Relaxed crystal structures

NaLa2RuO6 (P21/c), relaxed in PBE:
{"group": "P2_1/c", "cell": {"a": 5.635, "b": 6.002, "c": 9.812, "beta": 124.48}, "sites": [["Na", "2a", 0, 0, 0], ["La", "4e", 0.2289, 0.0666, 0.7467], ["Ru", "2d", 0.5, 0, 0.5], ["O", "4e", 0.1628, 0.1734, 0.4499], ["O", "4e", 0.2672, 0.7231, 0.4334], ["O", "4e", 0.3843, 0.0478, 0.2712]]}

Na2FeO4 (Cmcm), relaxed in PBE:
{"group": "Cmcm", "cell": {"a": 5.903, "b": 9.348, "c": 7.211}, "sites": [["Na", "4a", 0, 0, 0], ["Na", "4c", 0, 0.681, 0.25], ["Fe", "4c", 0, 0.3529, 0.25], ["O", "8f", 0, 0.2505, 0.0646], ["O", "8g", 0.229, 0.4571, 0.25]]}

NaLa2FeO6 (P21/c), relaxed in PBE:
{"group": "P2_1/c", "cell": {"a": 5.547, "b": 5.852, "c": 9.674, "beta": 124.97}, "sites": [["Na", "2a", 0, 0, 0], ["La", "4e", 0.2334, 0.0624, 0.748], ["Fe", "2d", 0.5, 0, 0.5], ["O", "4e", 0.18, 0.1735, 0.456], ["O", "4e", 0.2737, 0.7301, 0.4432], ["O", "4e", 0.371, 0.0355, 0.2757]]}

NaY2FeO6 (P21/c), relaxed in PBE:
{"group": "P2_1/c", "cell": {"a": 5.304, "b": 5.745, "c": 9.278, "beta": 123.86}, "sites": [["Na", "2a", 0, 0, 0], ["Y", "4e", 0.2205, 0.0744, 0.7439], ["Fe", "2d", 0.5, 0, 0.5], ["O", "4e", 0.162, 0.1679, 0.4486], ["O", "4e", 0.2632, 0.7242, 0.4212], ["O", "4e", 0.4057, 0.0603, 0.2771]]}

NaFeO3 (Fd-3m), relaxed in PBE:
{"group": "Fd-3m", "origin": 2, "cell": {"a": 9.72}, "sites": [["Fe", "16c", 0, 0, 0], ["Na", "16d", 0.5, 0.5, 0.5], ["O", "48f", 0.321, 0.125, 0.125]]}

NaBiMn2O6 (Ima2), relaxed in PBE:
{"group": "Ima2", "cell": {"a": 6.862, "b": 10.066, "c": 6.961}, "sites": [["Na", "4b", 0.25, 0.246, 0], ["Bi", "4a", 0, 0, 0.2624], ["Mn", "4a", 0, 0, 0.7494], ["Mn", "4b", 0.25, 0.7467, 0.493], ["O", "4b", 0.25, 0.0643, 0.7448], ["O", "4b", 0.25, 0.6842, 0.744], ["O", "8c", 0.0509, 0.6224, 0.0387], ["O", "8c", 0.0529, 0.6234, 0.4452]]}

NaLa2MnO6 (P21/c), relaxed in PBE:
{"group": "P2_1/c", "cell": {"a": 5.551, "b": 5.877, "c": 9.671, "beta": 125.05}, "sites": [["Na", "2a", 0, 0, 0], ["La", "4e", 0.2329, 0.067, 0.7482], ["Mn", "2d", 0.5, 0, 0.5], ["O", "4e", 0.1725, 0.1699, 0.4529], ["O", "4e", 0.281, 0.7262, 0.4445], ["O", "4e", 0.3717, 0.0362, 0.2751]]}

NaLa2CoO6 (P21/c), relaxed in PBE:
{"group": "P2_1/c", "cell": {"a": 5.527, "b": 5.845, "c": 9.668, "beta": 125.09}, "sites": [["Na", "2a", 0, 0, 0], ["La", "4e", 0.2344, 0.0642, 0.7488], ["Co", "2d", 0.5, 0, 0.5], ["O", "4e", 0.1798, 0.1731, 0.4567], ["O", "4e", 0.2748, 0.7276, 0.4451], ["O", "4e", 0.367, 0.0334, 0.2747]]}

Na3FeO4 (P21), relaxed in PBE:
{"group": "P2_1", "cell": {"a": 7.223, "b": 5.558, "c": 6.065, "beta": 92.6}, "sites": [["Fe", "2a", 0.7513, 0, 0.8196], ["Na", "2a", 0.2553, 0.9862, 0.8583], ["Na", "2a", 0.9886, 1.001, 0.3232], ["Na", "2a", 0.5034, 0.9828, 0.3267], ["O", "2a", 0.7643, 0.3064, 0.8003], ["O", "2a", 0.9534, 0.9203, 0.6934], ["O", "2a", 0.5434, 0.8958, 0.7026], ["O", "2a", 0.7349, 0.9046, 0.0884]]}

NaNi2SbO6 (R3), relaxed in PBE:
{"group": "R3", "cell": {"a": 5.145, "c": 14.177}, "sites": [["Sb", "3a", 0, 0, 0.152], ["Ni", "3a", 0, 0, 0.3536], ["Na", "3a", 0, 0, 0.6329], ["Ni", "3a", 0, 0, 0.8425], ["O", "9b", 0.3222, 0.0652, 0.2463], ["O", "9b", 0.6976, 0.013, 0.7582]]}

NaY2CoO6 (P21/c), relaxed in PBE:
{"group": "P2_1/c", "cell": {"a": 5.298, "b": 5.743, "c": 9.268, "beta": 124.15}, "sites": [["Na", "2a", 0, 0, 0], ["Y", "4e", 0.2221, 0.077, 0.7451], ["Co", "2d", 0.5, 0, 0.5], ["O", "4e", 0.1603, 0.1682, 0.4472], ["O", "4e", 0.2658, 0.7229, 0.4236], ["O", "4e", 0.4037, 0.0577, 0.2753]]}

NaMg2MnO4 (P4/mbm), relaxed in PBE:
{"group": "P4/mbm", "cell": {"a": 6.123, "c": 4.333}, "sites": [["Na", "2a", 0, 0, 0], ["Mn", "2d", 0, 0.5, 0], ["Mg", "4h", 0.2435, 0.7435, 0.5], ["O", "4g", 0.2174, 0.7174, 0], ["O", "2c", 0, 0.5, 0.5], ["O", "2b", 0, 0, 0.5]]}
